Relaxed structures: Fm-3m Ca(111) on P63/mmc Ti2AlC(0001)

4 cells of Ca(111) on 7 of Ti2AlC(0001), with [01-1] along [5-4-10]; the film is strained by +2.8% and +2.8% in the plane and −0.8% along its normal. The learned potential PET-MAD placed the film on the substrate, for up to three pairs of terminations. DFT then relaxed up to 6 Å on each side of the interface, with the rest of the substrate held and the rest of the film rigid, and the same atoms of each slab alone.

The strained slab of Fm-3m Ca(111) alone (Ca16), relaxed in r2SCAN+rVV10:
16
Lattice="-1.526 7.9293 0 -6.104 -5.2862 0 0 0 22.4" pbc="T T F"
Ca -6.159 -4.828 6.521
Ca -3.108 -2.187 6.523
Ca -6.923 -0.864 6.518
Ca -3.869 1.779 6.521
Ca -4.634 -0.435 9.61
Ca -1.582 2.21 9.609
Ca -5.397 3.532 9.611
Ca -2.346 6.174 9.61
Ca -5.393 -2.642 12.774
Ca -2.341 0.001 12.774
Ca -6.156 1.322 12.774
Ca -3.104 3.965 12.774
Ca -6.162 -4.843 15.882
Ca -3.11 -2.2 15.882
Ca -6.925 -0.879 15.882
Ca -3.873 1.765 15.882

The interface (Al14C14Ca16Ti28), relaxed in r2SCAN+rVV10:
72
Lattice="-1.526 7.9293 0 -6.104 -5.2862 0 0 0 38.4" pbc="T T F"
Ti -6.103 -3.527 7.436
Ti -4.577 -0.884 7.436
Ti -1.525 -0.884 7.436
Ti -6.103 1.76 7.436
Ti -3.051 1.76 7.436
Ti -4.577 4.403 7.436
Ti -1.525 4.403 7.436
C -4.576 -2.646 8.586
C -6.102 -0.003 8.586
C -3.05 -0.003 8.586
C -7.628 2.64 8.586
C -4.576 2.64 8.586
C -1.524 2.64 8.586
C -3.05 5.283 8.586
Ti -6.101 -1.765 9.734
Ti -3.049 -1.765 9.734
Ti -4.575 0.878 9.734
Ti -1.523 0.878 9.734
Ti -6.101 3.522 9.734
Ti -3.049 3.522 9.734
Ti -1.523 6.165 9.734
Al -6.104 -3.524 11.993
Al -4.578 -0.881 11.993
Al -1.526 -0.881 11.993
Al -6.104 1.762 11.993
Al -3.052 1.762 11.993
Al -4.578 4.405 11.993
Al -1.526 4.405 11.993
Ti -6.082 -1.76 14.264
Ti -3.053 -1.758 14.321
Ti -4.565 0.879 14.27
Ti -1.538 0.864 14.264
Ti -6.104 3.548 14.275
Ti -3.063 3.549 14.262
Ti -1.539 6.164 14.271
C -6.094 -0.001 15.394
C -0.012 -0.005 15.397
C -1.527 2.647 15.382
C -4.585 2.66 15.397
C -4.586 -2.625 15.461
C -3.039 0.004 15.456
C -3.061 5.277 15.458
Ti -6.151 -3.542 16.531
Ti -6.106 1.761 16.512
Ti -3.049 1.815 16.523
Ti -1.487 4.377 16.523
Ti -1.492 -0.899 16.637
Ti -4.585 -0.836 16.631
Ti -4.612 4.384 16.637
Al -6.639 0.244 18.815
Al -2.124 0.685 18.838
Al -4.514 2.023 18.831
Al -7.119 3.006 18.835
Al -5.601 -2.193 18.861
Al -3.043 -1.745 18.888
Al -2.931 4.156 18.859
Ca -2.351 6.592 21.24
Ca -4.521 -0.063 21.255
Ca -1.505 2.638 21.272
Ca -5.301 4.058 21.252
Ca -6.105 -4.405 24.531
Ca -6.868 -0.448 24.541
Ca -3.812 2.204 24.535
Ca -3.051 -1.76 24.555
Ca -5.353 -2.218 27.677
Ca -2.301 0.425 27.677
Ca -6.116 1.746 27.677
Ca -3.064 4.389 27.677
Ca -4.591 -0.01 30.785
Ca -1.539 2.633 30.785
Ca -5.354 3.954 30.785
Ca -2.302 6.598 30.785
